Relaxed structures: Fm-3m ScS(100) on I4/mmm Th2N2Te(103)

11 cells of ScS(100) on 4 of Th2N2Te(103), with [013] along [010]; the film is strained by +1.6% and −2.9% in the plane and +0.4% along its normal. The learned potential PET-MAD placed the film on the substrate, for up to three pairs of terminations. DFT then relaxed up to 6 Å on each side of the interface, with the rest of the substrate held and the rest of the film rigid, and the same atoms of each slab alone.

The interface (56 N, 55 S, 55 Sc, 28 Te and 56 Th atoms), relaxed in r2SCAN+rVV10:
250
Lattice="8.1924 0 0 -4.0962 17.9514 0 0 0 46.08" pbc="T T F"
N 2.045 3.985 6.979
N 6.142 3.985 6.979
N -0.003 12.961 6.979
N 4.093 12.961 6.979
Th 2.039 1.733 7.721
Th 6.135 1.733 7.721
Th -0.006 4.74 7.669
Th 4.09 4.74 7.669
Te 2.053 7.841 7.73
Te 6.149 7.841 7.73
Th -0.009 10.709 7.721
Th 4.087 10.709 7.721
Th -2.054 13.716 7.669
Th 2.042 13.716 7.669
Te 0.005 16.817 7.73
Te 4.101 16.817 7.73
N -0.004 2.583 8.438
N 4.093 2.583 8.438
N -2.052 11.559 8.438
N 2.045 11.559 8.438
N 2.048 1.248 9.932
N 6.144 1.248 9.932
N 0 10.223 9.932
N 4.096 10.223 9.932
Te 2.058 5.013 10.627
Te 6.154 5.013 10.627
Th -0.005 7.956 10.618
Th 4.092 7.956 10.618
Te 0.01 13.989 10.627
Te 4.106 13.989 10.627
Th -2.053 16.932 10.618
Th 2.043 16.932 10.618
Th -0.006 2.04 10.741
Th 4.09 2.04 10.741
Th -2.054 11.015 10.741
Th 2.042 11.015 10.741
N 2.047 8.823 11.416
N 6.143 8.823 11.416
N -0.001 17.799 11.416
N 4.095 17.799 11.416
N 0 7.429 12.884
N 4.096 7.429 12.884
N -2.048 16.405 12.884
N 2.048 16.405 12.884
Te 2.048 2.24 13.631
Te 6.144 2.24 13.631
Th 0 5.196 13.597
Th 4.096 5.196 13.597
Te 0 11.216 13.631
Te 4.096 11.216 13.631
Th -2.048 14.172 13.597
Th 2.048 14.172 13.597
Th 2.048 8.261 13.665
Th 6.144 8.261 13.665
Th 0 17.236 13.665
Th 4.096 17.236 13.665
N 2.048 6.027 14.377
N 6.144 6.027 14.377
N 0 15.003 14.377
N 4.096 15.003 14.377
N 0 4.625 15.87
N 4.096 4.625 15.87
N -2.048 13.601 15.87
N 2.048 13.601 15.87
Th 0 2.392 16.583
Th 4.096 2.392 16.583
Te 0 8.412 16.617
Te 4.096 8.412 16.617
Th -2.048 11.368 16.583
Th 2.048 11.368 16.583
Te -2.048 17.388 16.617
Te 2.048 17.388 16.617
Th 2.048 5.457 16.651
Th 6.144 5.457 16.651
Th 0 14.432 16.651
Th 4.096 14.432 16.651
N 2.048 3.223 17.363
N 6.144 3.223 17.363
N 0 12.199 17.363
N 4.096 12.199 17.363
N 0 1.821 18.856
N 4.096 1.821 18.856
N -2.048 10.797 18.856
N 2.048 10.797 18.856
Th 2.048 2.653 19.637
Th 6.144 2.653 19.637
Te 0 5.608 19.603
Te 4.096 5.608 19.603
Th 2.048 8.564 19.569
Th 6.144 8.564 19.569
Th 0 11.628 19.637
Th 4.096 11.628 19.637
Te -2.048 14.584 19.603
Te 2.048 14.584 19.603
Th 0 17.539 19.569
Th 4.096 17.539 19.569
N 2.048 0.419 20.349
N 6.144 0.419 20.349
N 0 9.395 20.349
N 4.096 9.395 20.349
N 2.158 7.987 21.829
N 6.241 7.988 21.82
N -0.111 16.936 21.827
N 3.997 16.942 21.834
Th 2.269 5.76 22.545
Th 6.345 5.768 22.506
Th -0.208 14.71 22.531
Th 3.903 14.71 22.549
Th 0.106 8.833 22.605
Th 4.201 8.839 22.626
Te -2.183 11.76 22.589
Te 1.909 11.8 22.618
Th -2.156 17.767 22.647
Th 1.935 17.765 22.631
Te 0.221 2.846 22.661
Te 4.269 2.795 22.724
N 0.213 6.581 23.268
N 4.299 6.593 23.315
N -2.261 15.512 23.335
N 1.853 15.512 23.297
N 6.436 5.237 24.79
N -0.33 14.089 24.803
N 2.391 5.252 24.883
N 3.824 14.118 24.873
Th 6.624 3.095 25.545
Th 0.299 6.247 25.541
Te -1.784 8.816 25.491
Te 2.262 9.028 25.488
Th -0.327 11.878 25.463
Te -0.421 17.715 25.541
Te 3.68 17.906 25.51
Th 4.471 6.098 25.572
Th -2.312 14.946 25.601
Th 1.73 15.065 25.581
Th 2.417 3.183 25.748
Th 3.632 12.008 25.685
N -2.385 12.329 26.307
N 4.581 3.69 26.371
N 0.33 4.104 26.404
N 1.546 12.834 26.389
S -0.138 10.661 28.442
Sc -2.393 11.774 28.381
Sc 4.993 3.403 28.509
Sc 0.17 4.663 28.54
S 6.013 5.807 28.451
S 1.134 7.225 28.484
Sc 0.946 13.051 28.497
S 1.752 15.513 28.544
S 7.431 2.356 28.592
Sc -1.208 8.267 28.64
S 4.587 8.993 28.591
S -1.509 14.112 28.576
S -3.121 17.109 28.625
S 4.264 0.941 28.692
S 2.591 4.061 28.673
Sc 2.193 9.665 28.659
S 3.329 12.17 28.662
Sc -0.625 16.511 28.744
Sc 2.621 17.919 28.685
Sc 1.749 1.578 28.909
Sc 3.561 6.547 28.904
Sc 4.155 14.691 28.89
Sc 6.073 5.795 31.127
Sc 1.233 7.367 31.133
Sc -0.182 10.605 31.123
Sc 4.255 0.846 31.241
Sc 7.552 2.442 31.198
S 5.149 3.317 31.23
Sc 2.715 4.098 31.234
S 0.28 4.903 31.221
S -1.155 8.202 31.226
Sc 4.628 8.996 31.177
S 2.212 9.791 31.242
S -2.569 11.462 31.189
Sc 3.191 12.213 31.229
S 0.782 13.062 31.203
Sc -1.623 13.943 31.183
Sc 1.695 15.537 31.168
Sc -3.165 17.125 31.225
S 6.687 0.009 31.261
S 1.808 1.648 31.342
S 3.653 6.553 31.328
S 4.11 14.679 31.323
S -0.722 16.36 31.281
Sc 6.685 0.022 33.855
S 4.265 0.838 33.855
Sc 1.844 1.654 33.855
S 7.616 2.47 33.855
Sc 5.196 3.286 33.855
S 2.775 4.102 33.855
Sc 0.355 4.918 33.855
S 6.127 5.734 33.855
Sc 3.706 6.55 33.855
S 1.286 7.365 33.855
Sc -1.135 8.181 33.855
S 4.637 8.998 33.855
Sc 2.217 9.813 33.855
S -0.204 10.629 33.855
Sc 5.568 11.445 33.855
S 3.148 12.261 33.855
Sc 0.727 13.077 33.855
S -1.693 13.893 33.855
Sc 4.079 14.709 33.855
S 1.658 15.525 33.855
Sc -0.762 16.341 33.855
S -3.183 17.157 33.855
S 6.684 0.017 36.4
S 1.843 1.649 36.4
S 5.194 3.281 36.4
S 0.353 4.913 36.4
S 3.705 6.545 36.4
S -1.136 8.177 36.4
S 2.215 9.809 36.4
S 5.567 11.441 36.4
S 0.726 13.073 36.4
S 4.077 14.705 36.4
S -0.764 16.337 36.4
Sc 4.265 0.834 36.487
Sc 7.617 2.466 36.487
Sc 2.776 4.098 36.487
Sc 6.127 5.73 36.487
Sc 1.286 7.362 36.487
Sc 4.638 8.993 36.487
Sc -0.203 10.626 36.487
Sc 3.148 12.257 36.487
Sc -1.693 13.889 36.487
Sc 1.659 15.521 36.487
Sc -3.182 17.153 36.487
Sc 6.687 0.018 38.863
Sc 1.846 1.65 38.863
Sc 5.197 3.282 38.863
Sc 0.356 4.914 38.863
Sc 3.708 6.546 38.863
Sc -1.133 8.178 38.863
Sc 2.218 9.81 38.863
Sc 5.57 11.442 38.863
Sc 0.729 13.074 38.863
Sc 4.08 14.706 38.863
Sc -0.761 16.337 38.863
S 4.265 0.834 39.18
S 7.617 2.466 39.18
S 2.776 4.098 39.18
S 6.127 5.73 39.18
S 1.286 7.362 39.18
S 4.638 8.994 39.18
S -0.203 10.626 39.18
S 3.148 12.258 39.18
S -1.693 13.89 39.18
S 1.659 15.521 39.18
S -3.182 17.153 39.18

The strained slab of Fm-3m ScS(100) alone (55 S and 55 Sc atoms), relaxed in r2SCAN+rVV10:
110
Lattice="8.1924 0 0 -4.0962 17.9514 0 0 0 24" pbc="T T F"
S 4.258 0.822 6.615
S 7.609 2.454 6.615
S 2.768 4.086 6.614
S 6.12 5.718 6.615
S 1.279 7.349 6.614
S 4.63 8.982 6.615
S -0.211 10.614 6.614
S 3.141 12.245 6.615
S -1.7 13.877 6.614
S 1.651 15.509 6.615
S -3.19 17.141 6.614
Sc 6.678 0.006 6.973
Sc 1.837 1.638 6.973
Sc 5.189 3.27 6.973
Sc 0.348 4.902 6.973
Sc 3.699 6.534 6.973
Sc -1.142 8.166 6.973
Sc 2.209 9.797 6.973
Sc 5.561 11.43 6.973
Sc 0.72 13.061 6.973
Sc 4.072 14.693 6.973
Sc -0.77 16.325 6.973
Sc 4.258 0.822 9.29
Sc 7.609 2.454 9.29
Sc 2.769 4.086 9.29
Sc 6.12 5.718 9.29
Sc 1.279 7.349 9.29
Sc 4.63 8.981 9.29
Sc -0.211 10.613 9.29
Sc 3.141 12.246 9.29
Sc -1.7 13.878 9.29
Sc 1.651 15.51 9.29
Sc -3.19 17.141 9.29
S 6.678 0.006 9.447
S 1.838 1.638 9.447
S 5.189 3.27 9.447
S 0.348 4.902 9.447
S 3.699 6.534 9.447
S -1.141 8.166 9.447
S 2.21 9.798 9.447
S 5.561 11.43 9.447
S 0.72 13.062 9.447
S 4.072 14.694 9.447
S -0.769 16.326 9.447
Sc 6.679 0.008 12.005
S 4.258 0.824 12.005
Sc 1.838 1.64 12.005
S 7.61 2.456 12.005
Sc 5.189 3.272 12.005
S 2.769 4.088 12.005
Sc 0.348 4.904 12.005
S 6.12 5.72 12.005
Sc 3.7 6.536 12.005
S 1.279 7.352 12.005
Sc -1.141 8.168 12.005
S 4.631 8.984 12.005
Sc 2.21 9.8 12.005
S -0.21 10.616 12.005
Sc 5.562 11.432 12.005
S 3.141 12.248 12.005
Sc 0.72 13.064 12.005
S -1.7 13.88 12.005
Sc 4.072 14.696 12.005
S 1.651 15.512 12.005
Sc -0.769 16.328 12.005
S -3.19 17.144 12.005
S 6.677 0.004 14.55
S 1.836 1.636 14.55
S 5.188 3.268 14.55
S 0.347 4.9 14.55
S 3.698 6.532 14.55
S -1.143 8.164 14.55
S 2.209 9.796 14.55
S 5.56 11.428 14.55
S 0.719 13.059 14.55
S 4.07 14.691 14.55
S -0.771 16.323 14.55
Sc 4.259 0.82 14.637
Sc 7.61 2.452 14.637
Sc 2.769 4.084 14.637
Sc 6.121 5.716 14.637
Sc 1.28 7.348 14.637
Sc 4.631 8.98 14.637
Sc -0.21 10.612 14.637
Sc 3.141 12.244 14.637
Sc -1.7 13.876 14.637
Sc 1.652 15.508 14.637
Sc -3.189 17.14 14.637
Sc 6.68 0.005 17.013
Sc 1.839 1.637 17.013
Sc 5.191 3.269 17.013
Sc 0.349 4.901 17.013
Sc 3.701 6.532 17.013
Sc -1.14 8.164 17.013
Sc 2.211 9.796 17.013
Sc 5.563 11.428 17.013
Sc 0.722 13.06 17.013
Sc 4.073 14.692 17.013
Sc -0.768 16.324 17.013
S 4.259 0.821 17.33
S 7.61 2.453 17.33
S 2.769 4.085 17.33
S 6.121 5.716 17.33
S 1.28 7.348 17.33
S 4.631 8.98 17.33
S -0.21 10.612 17.33
S 3.142 12.244 17.33
S -1.699 13.876 17.33
S 1.652 15.508 17.33
S -3.189 17.14 17.33
